Relaxed surfaces of IrO2 (Pa-3)

Miller indices refer to the conventional cell with roughly a = 4.9 Å. A slab's termination, or an adsorbate's site, needn't be the most stable one. Unless it was free, the lattice is the bulk crystal's, which may come from another functional.

A (111) slab with H added as an adsorbate (1 H, 16 Ir and 32 O atoms, net moment 5 μB), relaxed in r2SCAN with the first 24 atoms held:
49
Lattice="6.907 0 0 3.4535 5.9816 0 0 0 24.7498" pbc="T T F"
O 4.401 0.556 5.955
O 1.734 1.892 5.955
O 4.225 3.534 5.955
O 0 0 6.705
O 6.907 3.988 6.826
Ir 3.454 1.994 6.861
Ir 6.998 1.98 6.939
Ir 5.123 4.912 6.939
Ir 8.6 5.071 6.939
O 2.724 0.383 7.88
O 5.214 2.167 7.88
O 2.423 3.431 7.88
O 7.607 1.601 8.758
O 4.49 4.575 8.758
O 8.624 5.788 8.758
O 6.907 3.988 9.54
Ir 0 0 9.723
Ir 3.425 0.005 9.706
Ir 1.745 3.012 9.706
Ir 5.19 2.964 9.706
O 3.454 1.994 9.847
O 1.72 0.207 10.713
O 5.867 1.386 10.713
O 2.773 4.388 10.713
O 7.945 2.601 11.535
O 5.186 3.781 11.537
O 7.592 5.584 11.537
O 3.455 1.997 12.392
Ir 1.718 1.017 12.527
Ir 3.478 3.984 12.548
Ir 6.908 3.989 12.53
Ir 5.162 0.985 12.55
O 6.905 0.002 12.714
O 6.189 2.411 13.514
O 8.639 4.2 13.501
O 5.881 5.389 13.491
O 1.698 1.85 14.323
O 4.48 0.591 14.387
O 4.168 3.598 14.382
Ir 6.894 2.014 15.303
Ir 8.658 4.935 15.322
Ir 5.222 5.06 15.306
O 0.015 0.019 15.43
Ir 3.38 2.011 15.369
O 6.914 3.998 15.573
O 2.639 0.469 16.292
O 2.491 3.469 16.317
O 5.157 2.033 16.424
H 5.165 2.747 17.075

A (111) slab with CO added as an adsorbate (1 C, 16 Ir and 33 O atoms, net moment 4.8 μB), relaxed in r2SCAN with the first 24 atoms held:
50
Lattice="6.907 0 0 3.4535 5.9816 0 0 0 24.7498" pbc="T T F"
O 4.401 0.556 5.955
O 1.734 1.892 5.955
O 4.225 3.534 5.955
O 0 0 6.705
O 6.907 3.988 6.826
Ir 3.454 1.994 6.861
Ir 6.998 1.98 6.939
Ir 5.123 4.912 6.939
Ir 8.6 5.071 6.939
O 2.724 0.383 7.88
O 5.214 2.167 7.88
O 2.423 3.431 7.88
O 7.607 1.601 8.758
O 4.49 4.575 8.758
O 8.624 5.788 8.758
O 6.907 3.988 9.54
Ir 0 0 9.723
Ir 3.425 0.005 9.706
Ir 1.745 3.012 9.706
Ir 5.19 2.964 9.706
O 3.454 1.994 9.847
O 1.72 0.207 10.713
O 5.867 1.386 10.713
O 2.773 4.388 10.713
O 7.944 2.605 11.54
O 5.185 3.787 11.537
O 7.587 5.58 11.535
O 3.453 1.988 12.396
Ir 1.723 1.011 12.537
Ir 5.162 0.973 12.536
Ir 3.483 3.981 12.548
Ir 6.899 4.004 12.525
O 3.455 5.978 12.705
O 6.207 2.392 13.484
O 8.639 4.168 13.489
O 5.851 5.398 13.51
O 4.474 0.541 14.352
O 1.696 1.793 14.365
O 4.172 3.576 14.386
Ir 6.815 1.975 15.294
Ir 8.651 4.887 15.301
Ir 3.442 1.965 15.371
Ir 5.212 4.995 15.44
O 10.313 5.977 15.397
O 6.92 3.946 15.522
O 5.171 2.049 16.286
O 2.497 3.409 16.286
O 2.761 0.474 16.353
C 4.779 4.48 17.184
O 4.616 4.278 18.289

A (100) slab (12 Ir and 24 O atoms, net moment 4.7 μB), relaxed in r2SCAN:
36
Lattice="4.884 0 0 0 4.884 0 0 0 28.001" pbc="T T F"
O 1.557 0.889 7.17
O 0.885 3.331 7.17
Ir 2.351 2.437 7.929
Ir 0.091 4.879 7.929
O 4.137 1.684 8.605
O 3.189 4.126 8.605
O 1.732 1.704 9.648
O 0.71 4.146 9.648
Ir 4.865 2.416 10.325
Ir 2.461 4.858 10.325
O 4.146 0.713 11.077
O 3.18 3.155 11.077
O 1.709 0.709 12.047
O 0.733 3.151 12.047
Ir 2.441 2.418 12.781
Ir 0.001 4.86 12.781
O 4.148 1.683 13.519
O 3.178 4.125 13.519
O 1.706 1.683 14.482
O 0.736 4.125 14.482
Ir 4.883 2.418 15.22
Ir 2.443 4.86 15.22
O 4.151 0.709 15.954
O 3.175 3.151 15.954
O 1.704 0.713 16.924
O 0.738 3.155 16.924
Ir 2.423 2.416 17.676
Ir 0.019 4.858 17.676
O 4.174 1.704 18.353
O 3.152 4.146 18.353
O 1.695 1.684 19.396
O 0.747 4.126 19.396
Ir 4.793 2.437 20.072
Ir 2.533 4.879 20.072
O 3.999 0.889 20.831
O 3.327 3.331 20.831

A (211) slab (24 Ir and 48 O atoms, net moment 7 μB), relaxed in r2SCAN with the first 30 atoms held:
72
Lattice="6.907 0 0 0 8.4593 0 0 0 26.6797" pbc="T T F"
Ir 1.727 0 11.148
Ir 5.18 0 11.148
O 1.727 2.956 11.148
O 1.727 5.504 11.148
O 0 0.985 11.352
O 5.867 6.625 11.544
O 4.14 4.654 11.748
Ir 0 2.82 12.145
Ir 3.454 2.82 12.145
O 2.767 0.985 12.541
O 1.04 7.474 12.745
O 0 4.654 12.938
O 5.18 0.136 13.142
O 5.18 2.684 13.142
Ir 1.727 5.64 13.142
Ir 5.18 5.64 13.142
O 3.454 6.625 13.346
O 2.413 3.805 13.538
O 0.687 1.835 13.742
Ir 0 0 14.139
Ir 3.454 0 14.139
O 6.22 6.625 14.535
O 4.494 4.654 14.739
O 3.454 1.835 14.931
Ir 1.727 2.82 15.136
Ir 5.18 2.82 15.136
O 1.727 5.776 15.136
O 1.727 8.323 15.136
O 0 3.805 15.34
O 5.867 0.985 15.532
O 1.681 0.191 7.328
O 4.155 1.79 7.809
Ir 3.362 0.061 8.246
Ir 0.069 0.098 8.303
O 2.995 6.696 8.553
O 6.805 1.99 8.66
O 0.875 4.604 8.758
Ir 5.046 2.789 9.158
Ir 1.648 2.929 9.193
O 5.214 5.703 9.183
O 5.185 8.316 9.177
O 3.382 3.875 9.288
O 2.394 1.079 9.61
O 0.713 7.4 9.714
Ir 6.864 5.587 10.126
Ir 3.493 5.683 10.118
O 6.177 3.774 10.563
O 4.493 1.834 10.777
O 3.468 7.48 10.958
O 4.16 7.499 15.761
Ir 0.012 5.645 16.121
Ir 3.467 5.668 16.122
O 2.769 3.83 16.492
O 1.034 1.836 16.706
O 0.023 7.472 16.966
Ir 1.737 0.031 17.096
O 5.134 2.946 17.124
O 5.192 5.469 17.096
Ir 5.216 0.002 17.227
O 3.432 0.965 17.528
O 2.54 6.708 17.52
O 0.693 4.632 17.674
Ir 3.358 2.882 18.093
Ir 6.886 2.786 18.16
O 6.235 1.036 18.536
O 4.697 7.376 18.761
O 3.394 4.679 18.931
Ir 1.697 5.718 18.947
Ir 5.256 5.576 19.044
O 1.72 2.623 19.051
O 5.816 3.77 19.427
O 0.057 6.167 19.659

A (210) slab (20 Ir and 40 O atoms, net moment 4.8 μB), relaxed in r2SCAN:
60
Lattice="4.884 0 0 0 10.9209 0 0 0 25.2409" pbc="T T F"
Ir 2.714 9.062 7.754
O 3.728 10.804 7.848
O 4.424 8.276 7.886
O 3.353 5.537 7.964
O 2.999 2.958 8.052
O 0.977 4.814 8.228
O 1.394 10.335 8.214
Ir 2.304 1.258 8.316
Ir 0.066 6.408 8.322
O 0.618 1.996 8.602
O 1.802 7.499 8.556
Ir 2.522 4.377 9.278
Ir 4.785 9.839 9.337
O 3.159 1.18 10.092
O 4.198 6.711 10.134
O 4.203 4.036 10.306
Ir 0.003 2.18 10.395
O 3.149 9.482 10.421
O 1.768 5.77 10.533
Ir 2.444 7.631 10.451
O 0.659 0.314 10.564
O 1.713 3.171 10.721
O 0.741 8.643 10.777
Ir 0.047 5.458 11.518
Ir 2.389 10.911 11.544
O 4.132 2.289 12.276
O 3.189 7.753 12.324
O 3.209 5.128 12.508
O 4.105 10.582 12.538
Ir 2.44 3.272 12.601
Ir 4.882 8.741 12.64
O 1.663 1.431 12.703
O 0.767 6.885 12.733
O 0.747 4.26 12.917
O 1.69 9.724 12.965
Ir 4.831 1.102 13.697
Ir 2.489 6.555 13.723
O 3.183 3.37 14.464
O 4.155 8.842 14.519
O 3.101 0.778 14.677
O 4.21 6.243 14.708
O 0.707 2.531 14.82
Ir 0.002 4.382 14.79
Ir 2.445 9.833 14.845
O 1.761 7.977 14.935
O 1.756 5.302 15.107
O 0.717 10.833 15.149
Ir 2.343 2.174 15.904
Ir 0.08 7.636 15.963
O 3.06 10.018 16.639
O 4.244 4.514 16.685
Ir 2.508 5.605 16.918
Ir 4.746 10.755 16.925
O 3.836 1.678 17.027
O 3.419 7.199 17.013
O 0.557 9.055 17.189
O 0.911 6.476 17.277
O 1.286 1.209 17.393
O 1.982 3.737 17.355
Ir 0.272 2.951 17.487
